Relaxed structures from a DFT study of interstitial Ti inside the layer in free-standing monolayer 2H-MoSe2

They can include metastable forms and reference structures, such as a clean host or a free molecule. Learned potentials proposed many of the starting structures, and made any amorphous part.

A slab (Mo36Se72Ti, charge +2, net moment 2 μB), relaxed in r2SCAN+rVV10:
109
Lattice="19.822 0 0 -9.911 17.1663 0 0 0 19" pbc="T T F"
Se 4.759 10.376 7.731
Se 11.763 10.376 7.731
Se 8.26 16.469 7.683
Se 3.32 1.923 7.841
Se 6.614 1.917 7.838
Se 9.907 1.918 7.838
Se 13.201 1.924 7.841
Se 0.028 1.986 7.831
Se 16.494 1.986 7.831
Se -1.65 4.788 7.838
Se 1.649 4.782 7.83
Se 4.959 4.767 7.837
Se 8.261 4.772 7.846
Se 11.562 4.768 7.837
Se 14.873 4.782 7.831
Se -3.288 7.627 7.833
Se -0.013 7.627 7.833
Se 3.26 7.585 7.839
Se 6.595 7.626 7.846
Se 9.926 7.626 7.847
Se 13.261 7.585 7.839
Se -4.883 10.48 7.837
Se -1.65 10.486 7.83
Se 1.582 10.48 7.837
Se -6.557 13.347 7.843
Se 3.257 13.347 7.843
Se 6.514 13.313 7.845
Se 10.009 13.313 7.846
Se -3.285 13.363 7.837
Se -0.015 13.363 7.837
Se -8.245 16.246 7.848
Se -4.937 16.227 7.842
Se -1.65 16.226 7.838
Se 1.637 16.227 7.842
Se 4.944 16.247 7.848
Se 8.261 10.509 7.888
Mo 3.32 0.017 9.501
Mo 6.618 0.014 9.501
Mo 9.904 0.014 9.501
Mo 13.201 0.018 9.501
Mo 0.03 0.105 9.501
Mo 16.49 0.106 9.5
Mo -1.65 2.891 9.501
Mo 1.671 2.9 9.501
Mo 4.968 2.872 9.501
Mo 8.26 2.865 9.501
Mo 11.554 2.872 9.501
Mo 14.85 2.9 9.501
Mo -3.301 5.732 9.501
Mo 0.001 5.732 9.501
Mo 3.294 5.7 9.501
Mo 6.599 5.725 9.501
Mo 9.922 5.725 9.502
Mo 13.228 5.699 9.501
Mo 8.26 8.548 9.502
Mo -4.923 8.572 9.501
Mo -1.65 8.583 9.501
Mo 1.622 8.572 9.501
Mo 4.893 8.55 9.501
Mo 11.629 8.551 9.502
Mo 6.19 11.236 9.501
Mo 10.332 11.236 9.502
Mo -6.532 11.41 9.501
Mo 3.231 11.409 9.501
Mo -3.266 11.452 9.501
Mo -0.035 11.451 9.501
Mo 8.261 12.541 9.501
Mo -8.175 14.341 9.501
Mo -4.928 14.313 9.501
Mo -1.65 14.32 9.501
Mo 1.628 14.314 9.501
Mo 4.876 14.341 9.501
Ti 8.261 14.944 9.5
Se 8.26 10.51 11.115
Se 3.32 1.923 11.161
Se 6.614 1.917 11.164
Se 9.907 1.917 11.164
Se 13.201 1.923 11.161
Se 0.028 1.985 11.17
Se 16.494 1.986 11.17
Se -1.65 4.788 11.164
Se 1.649 4.782 11.172
Se 4.959 4.767 11.166
Se 8.261 4.771 11.157
Se 11.562 4.767 11.166
Se 14.873 4.782 11.172
Se -3.288 7.627 11.169
Se -0.013 7.627 11.169
Se 3.26 7.585 11.163
Se 6.595 7.626 11.157
Se 9.926 7.626 11.157
Se 13.262 7.585 11.164
Se -4.882 10.48 11.165
Se -1.65 10.486 11.172
Se 1.582 10.48 11.165
Se -6.557 13.347 11.16
Se 3.257 13.347 11.158
Se 6.513 13.313 11.157
Se 10.009 13.313 11.157
Se -3.285 13.363 11.165
Se -0.015 13.363 11.165
Se -8.245 16.246 11.154
Se -4.937 16.227 11.16
Se -1.65 16.226 11.164
Se 1.637 16.227 11.16
Se 4.944 16.247 11.153
Se 4.758 10.376 11.271
Se 11.763 10.376 11.272
Se 8.26 16.468 11.317

A slab (Mo36Se72Ti, charge +2), relaxed in rev-vdW-DF2:
109
Lattice="19.8217 0 0 -9.9108 17.1661 0 0 0 19" pbc="T T F"
Se 4.77 10.381 7.704
Se 11.749 10.37 7.719
Se 8.255 16.472 7.651
Se 3.306 1.918 7.823
Se 6.606 1.911 7.823
Se 9.9 1.913 7.822
Se 13.202 1.916 7.821
Se 0.02 2.028 7.791
Se 16.499 1.963 7.839
Se -1.655 4.802 7.817
Se 1.651 4.791 7.818
Se 4.956 4.762 7.821
Se 8.256 4.767 7.828
Se 11.56 4.759 7.822
Se 14.871 4.773 7.815
Se -3.289 7.627 7.818
Se -0.01 7.633 7.818
Se 3.266 7.591 7.82
Se 6.598 7.625 7.831
Se 9.922 7.621 7.831
Se 13.258 7.58 7.822
Se -4.886 10.472 7.822
Se -1.649 10.487 7.813
Se 1.59 10.483 7.823
Se -6.53 13.322 7.808
Se 3.239 13.342 7.811
Se 6.522 13.34 7.827
Se 10.038 13.278 7.818
Se -3.282 13.36 7.82
Se -0.021 13.365 7.822
Se -8.289 16.223 7.85
Se -4.962 16.222 7.833
Se -1.661 16.226 7.82
Se 1.633 16.229 7.826
Se 4.941 16.219 7.838
Se 8.259 10.529 7.885
Mo 3.279 0.012 9.5
Mo 6.604 0.008 9.5
Mo 9.895 0.011 9.5
Mo 13.2 0.016 9.5
Mo 16.508 0.047 9.5
Mo -0.015 0.193 9.5
Mo -1.638 2.914 9.5
Mo 1.666 2.902 9.5
Mo 4.956 2.863 9.5
Mo 8.253 2.863 9.5
Mo 11.552 2.861 9.5
Mo 14.845 2.889 9.5
Mo -3.304 5.731 9.5
Mo -0.002 5.739 9.5
Mo 3.298 5.709 9.5
Mo 6.597 5.72 9.5
Mo 9.916 5.718 9.5
Mo 13.226 5.696 9.5
Mo 11.621 8.543 9.5
Mo -4.927 8.566 9.5
Mo -1.649 8.588 9.5
Mo 1.63 8.575 9.5
Mo 4.899 8.557 9.5
Mo 8.259 8.557 9.5
Mo 10.306 11.235 9.5
Mo 6.169 11.255 9.5
Mo -6.537 11.406 9.5
Mo -3.268 11.449 9.5
Mo 3.246 11.426 9.5
Mo -0.033 11.452 9.5
Mo 8.223 12.602 9.5
Mo -8.131 14.273 9.5
Mo -4.931 14.298 9.5
Mo -1.655 14.323 9.5
Mo 1.626 14.314 9.5
Mo 4.847 14.306 9.5
Ti 8.679 14.996 9.5
Se 8.259 10.529 11.115
Se 3.306 1.918 11.177
Se 6.606 1.911 11.177
Se 9.9 1.913 11.177
Se 13.202 1.916 11.178
Se 0.02 2.028 11.209
Se 16.499 1.963 11.161
Se -1.655 4.802 11.183
Se 1.651 4.791 11.182
Se 4.956 4.763 11.179
Se 8.257 4.767 11.172
Se 11.56 4.76 11.177
Se 14.871 4.773 11.185
Se -3.289 7.627 11.181
Se -0.01 7.633 11.182
Se 3.266 7.591 11.18
Se 6.598 7.625 11.169
Se 9.922 7.621 11.169
Se 13.258 7.58 11.178
Se -4.886 10.472 11.178
Se -1.649 10.487 11.187
Se 1.59 10.483 11.177
Se -6.53 13.322 11.192
Se 3.239 13.342 11.189
Se 6.522 13.34 11.173
Se 10.038 13.278 11.182
Se -3.282 13.36 11.18
Se -0.021 13.365 11.178
Se -8.289 16.223 11.15
Se -4.962 16.222 11.166
Se -1.66 16.226 11.179
Se 1.633 16.229 11.174
Se 4.941 16.219 11.162
Se 4.77 10.381 11.296
Se 11.749 10.37 11.28
Se 8.255 16.473 11.349

A slab (Mo36Se72Ti, charge +1, net moment 1 μB), relaxed in rev-vdW-DF2:
109
Lattice="19.8217 0 0 -9.9108 17.1661 0 0 0 19" pbc="T T F"
Se 4.756 10.375 7.715
Se 11.762 10.375 7.714
Se 8.259 16.456 7.662
Se 3.317 1.925 7.824
Se 6.614 1.913 7.823
Se 9.905 1.913 7.824
Se 13.201 1.924 7.825
Se 0.024 1.977 7.821
Se 16.494 1.976 7.822
Se -1.652 4.787 7.821
Se 1.646 4.779 7.816
Se 4.956 4.765 7.824
Se 8.259 4.77 7.831
Se 11.563 4.764 7.824
Se 14.872 4.779 7.816
Se -3.288 7.624 7.82
Se -0.016 7.625 7.82
Se 3.256 7.586 7.823
Se 6.592 7.624 7.833
Se 9.926 7.624 7.833
Se 13.262 7.585 7.823
Se -4.884 10.478 7.82
Se -1.652 10.486 7.817
Se 1.58 10.478 7.821
Se -6.561 13.347 7.832
Se 3.258 13.346 7.833
Se 6.513 13.317 7.833
Se 10.003 13.318 7.833
Se -3.285 13.36 7.821
Se -0.018 13.36 7.821
Se -8.243 16.247 7.829
Se -4.942 16.223 7.829
Se -1.651 16.224 7.824
Se 1.639 16.223 7.83
Se 4.94 16.247 7.831
Se 8.259 10.509 7.877
Mo 3.316 0.021 9.499
Mo 6.615 0.012 9.5
Mo 9.903 0.012 9.501
Mo 13.202 0.022 9.501
Mo 0.026 0.088 9.499
Mo 16.492 0.088 9.5
Mo -1.652 2.895 9.5
Mo 1.67 2.898 9.5
Mo 4.966 2.867 9.5
Mo 8.259 2.865 9.501
Mo 11.552 2.867 9.501
Mo 14.848 2.898 9.501
Mo -3.302 5.729 9.501
Mo -0.002 5.729 9.5
Mo 3.29 5.702 9.501
Mo 6.598 5.722 9.501
Mo 9.92 5.722 9.501
Mo 13.228 5.702 9.501
Mo 4.889 8.549 9.501
Mo 11.629 8.549 9.501
Mo -4.923 8.571 9.501
Mo -1.652 8.583 9.501
Mo 1.619 8.571 9.501
Mo 8.259 8.55 9.501
Mo 6.184 11.236 9.501
Mo 10.333 11.236 9.5
Mo -6.53 11.405 9.5
Mo 3.227 11.405 9.501
Mo -3.27 11.451 9.5
Mo -0.033 11.451 9.501
Mo 8.258 12.543 9.5
Mo -8.186 14.35 9.499
Mo -4.925 14.307 9.5
Mo -1.652 14.318 9.501
Mo 1.621 14.307 9.501
Mo 4.882 14.35 9.501
Ti 8.261 14.938 9.5
Se 8.261 10.51 11.124
Se 3.317 1.924 11.175
Se 6.613 1.913 11.177
Se 9.905 1.913 11.178
Se 13.201 1.924 11.177
Se 0.024 1.976 11.178
Se 16.495 1.976 11.179
Se -1.652 4.787 11.18
Se 1.646 4.778 11.185
Se 4.955 4.764 11.177
Se 8.259 4.77 11.171
Se 11.563 4.765 11.178
Se 14.872 4.779 11.185
Se -3.288 7.624 11.182
Se -0.016 7.624 11.182
Se 3.256 7.585 11.179
Se 6.592 7.624 11.169
Se 9.926 7.625 11.168
Se 13.262 7.586 11.178
Se -4.884 10.478 11.18
Se -1.652 10.486 11.185
Se 1.58 10.478 11.181
Se -6.562 13.347 11.167
Se 3.258 13.347 11.169
Se 6.515 13.319 11.167
Se 10.004 13.318 11.166
Se -3.286 13.36 11.18
Se -0.019 13.36 11.181
Se -8.243 16.247 11.169
Se -4.942 16.223 11.17
Se -1.652 16.224 11.177
Se 1.639 16.224 11.172
Se 4.94 16.247 11.17
Se 4.756 10.375 11.288
Se 11.762 10.376 11.286
Se 8.259 16.456 11.338

A slab (Mo36Se72Ti), relaxed in rev-vdW-DF2:
109
Lattice="19.8217 0 0 -9.9108 17.1661 0 0 0 19" pbc="T T F"
Se 4.744 10.376 7.711
Se 11.775 10.375 7.711
Se 8.26 16.45 7.681
Se 3.316 1.928 7.826
Se 6.612 1.914 7.826
Se 9.906 1.914 7.826
Se 13.202 1.928 7.826
Se 0.021 1.978 7.821
Se 16.498 1.978 7.821
Se -1.652 4.788 7.821
Se 1.644 4.78 7.817
Se 4.954 4.768 7.824
Se 8.259 4.772 7.833
Se 11.564 4.768 7.825
Se 14.874 4.78 7.817
Se -3.286 7.623 7.819
Se -0.018 7.623 7.818
Se 3.253 7.586 7.824
Se 6.591 7.627 7.835
Se 9.928 7.628 7.835
Se 13.266 7.586 7.824
Se -4.877 10.474 7.819
Se -1.652 10.484 7.817
Se 1.572 10.474 7.817
Se -6.566 13.344 7.837
Se 3.262 13.344 7.837
Se -3.286 13.358 7.821
Se -0.018 13.358 7.821
Se -4.944 16.221 7.832
Se -1.652 16.223 7.826
Se 1.64 16.221 7.832
Se -8.245 16.258 7.83
Se 4.942 16.258 7.829
Se 8.258 10.5 7.858
Se 6.521 13.339 7.853
Se 9.997 13.34 7.854
Mo 3.317 0.026 9.501
Mo 6.614 0.011 9.501
Mo 9.904 0.011 9.501
Mo 13.201 0.026 9.5
Mo 0.029 0.099 9.501
Mo 16.489 0.098 9.5
Mo -1.651 2.9 9.501
Mo 1.666 2.901 9.501
Mo 4.965 2.871 9.501
Mo 8.259 2.865 9.501
Mo 11.553 2.87 9.501
Mo 14.852 2.901 9.501
Mo -3.3 5.729 9.501
Mo -0.004 5.73 9.501
Mo 3.287 5.703 9.501
Mo 6.596 5.724 9.501
Mo 9.922 5.724 9.501
Mo 13.231 5.703 9.501
Mo 4.883 8.549 9.501
Mo 8.259 8.548 9.501
Mo 11.636 8.549 9.501
Mo -4.916 8.57 9.501
Mo -1.652 8.581 9.501
Mo 1.613 8.57 9.5
Mo 6.167 11.232 9.5
Mo 10.35 11.23 9.5
Mo -6.518 11.389 9.501
Mo -3.268 11.447 9.501
Mo -0.036 11.447 9.5
Mo 3.215 11.388 9.5
Mo 8.258 12.485 9.499
Mo -4.923 14.303 9.501
Mo -1.652 14.314 9.501
Mo 1.619 14.303 9.5
Mo -8.18 14.368 9.501
Mo 4.876 14.369 9.499
Ti 8.261 14.873 9.499
Se 8.262 10.502 11.142
Se 6.523 13.341 11.145
Se 9.996 13.338 11.146
Se 3.316 1.928 11.175
Se 6.612 1.914 11.176
Se 9.906 1.914 11.176
Se 13.202 1.927 11.175
Se 0.021 1.978 11.18
Se 16.498 1.977 11.18
Se -1.651 4.788 11.18
Se 1.644 4.78 11.185
Se 4.954 4.768 11.177
Se 8.259 4.772 11.169
Se 11.564 4.768 11.178
Se 14.874 4.779 11.185
Se -3.286 7.623 11.183
Se -0.017 7.623 11.182
Se 3.253 7.587 11.177
Se 6.591 7.628 11.167
Se 9.927 7.628 11.167
Se 13.265 7.586 11.178
Se -4.876 10.474 11.183
Se -1.652 10.484 11.184
Se 1.573 10.474 11.183
Se -6.566 13.344 11.164
Se 3.263 13.344 11.163
Se -3.286 13.358 11.18
Se -0.018 13.358 11.18
Se -4.944 16.22 11.17
Se -1.652 16.223 11.175
Se 1.64 16.22 11.169
Se -8.246 16.258 11.171
Se 4.942 16.257 11.171
Se 4.744 10.376 11.29
Se 11.774 10.376 11.29
Se 8.259 16.448 11.319

A slab (Mo36Se72Ti, charge -1, net moment 1 μB), relaxed in rev-vdW-DF2:
109
Lattice="19.8217 0 0 -9.9108 17.1661 0 0 0 19" pbc="T T F"
Se 4.726 10.375 7.708
Se 11.793 10.375 7.708
Se 8.26 16.444 7.681
Se 3.313 1.927 7.825
Se 6.613 1.922 7.826
Se 9.906 1.922 7.826
Se 13.206 1.927 7.825
Se 0.017 1.975 7.819
Se 16.501 1.975 7.819
Se -1.652 4.784 7.818
Se 1.639 4.775 7.815
Se 4.951 4.773 7.825
Se 8.259 4.791 7.834
Se 11.567 4.773 7.825
Se 14.88 4.775 7.815
Se -3.279 7.617 7.815
Se -0.024 7.617 7.815
Se 3.237 7.581 7.819
Se 6.577 7.643 7.836
Se 9.941 7.646 7.838
Se 13.282 7.581 7.819
Se -4.87 10.47 7.821
Se -1.651 10.482 7.815
Se 1.567 10.47 7.82
Se -6.557 13.343 7.83
Se 3.256 13.343 7.83
Se -3.284 13.359 7.822
Se -0.019 13.359 7.822
Se -4.945 16.223 7.833
Se -1.651 16.228 7.826
Se 1.643 16.223 7.833
Se -8.249 16.251 7.833
Se 4.947 16.251 7.833
Se 8.258 10.509 7.857
Se 6.518 13.33 7.861
Se 10.001 13.331 7.86
Mo 3.315 0.028 9.5
Mo 6.615 0.016 9.499
Mo 9.905 0.016 9.499
Mo 13.204 0.028 9.499
Mo 0.02 0.102 9.5
Mo 16.499 0.101 9.5
Mo -1.651 2.899 9.5
Mo 1.662 2.898 9.499
Mo 4.961 2.872 9.499
Mo 8.259 2.878 9.499
Mo 11.557 2.872 9.499
Mo 14.857 2.898 9.499
Mo -3.295 5.726 9.499
Mo -0.008 5.726 9.499
Mo 3.277 5.7 9.499
Mo 6.589 5.733 9.498
Mo 9.929 5.734 9.498
Mo 13.241 5.7 9.499
Mo -4.904 8.558 9.499
Mo -1.651 8.577 9.499
Mo 1.601 8.559 9.499
Mo 4.844 8.561 9.499
Mo 8.255 8.554 9.498
Mo 11.677 8.562 9.499
Mo 6.158 11.217 9.499
Mo 10.362 11.216 9.499
Mo -6.511 11.394 9.5
Mo -3.263 11.447 9.5
Mo -0.04 11.447 9.5
Mo 3.208 11.394 9.499
Mo 8.261 12.475 9.498
Mo -4.921 14.303 9.5
Mo -1.651 14.318 9.5
Mo 1.619 14.303 9.499
Mo -8.166 14.354 9.5
Mo 4.865 14.355 9.5
Ti 8.262 14.86 9.501
Se 8.258 10.508 11.14
Se 6.519 13.33 11.138
Se 10 13.331 11.138
Se 3.313 1.927 11.173
Se 6.613 1.922 11.172
Se 9.906 1.922 11.172
Se 13.206 1.927 11.173
Se 0.018 1.976 11.18
Se 16.501 1.975 11.18
Se -1.652 4.784 11.181
Se 1.639 4.775 11.184
Se 4.951 4.773 11.173
Se 8.259 4.792 11.163
Se 11.567 4.773 11.173
Se 14.88 4.775 11.183
Se -3.279 7.617 11.184
Se -0.024 7.617 11.184
Se 3.237 7.581 11.179
Se 6.577 7.643 11.161
Se 9.94 7.646 11.159
Se 13.282 7.581 11.18
Se -4.87 10.47 11.178
Se -1.651 10.481 11.184
Se 1.568 10.47 11.178
Se -6.558 13.343 11.169
Se 3.256 13.342 11.169
Se -3.284 13.359 11.177
Se -0.019 13.359 11.177
Se -4.945 16.224 11.166
Se -1.651 16.228 11.173
Se 1.643 16.223 11.166
Se -8.249 16.251 11.166
Se 4.947 16.25 11.166
Se 4.726 10.375 11.29
Se 11.792 10.375 11.291
Se 8.26 16.445 11.319
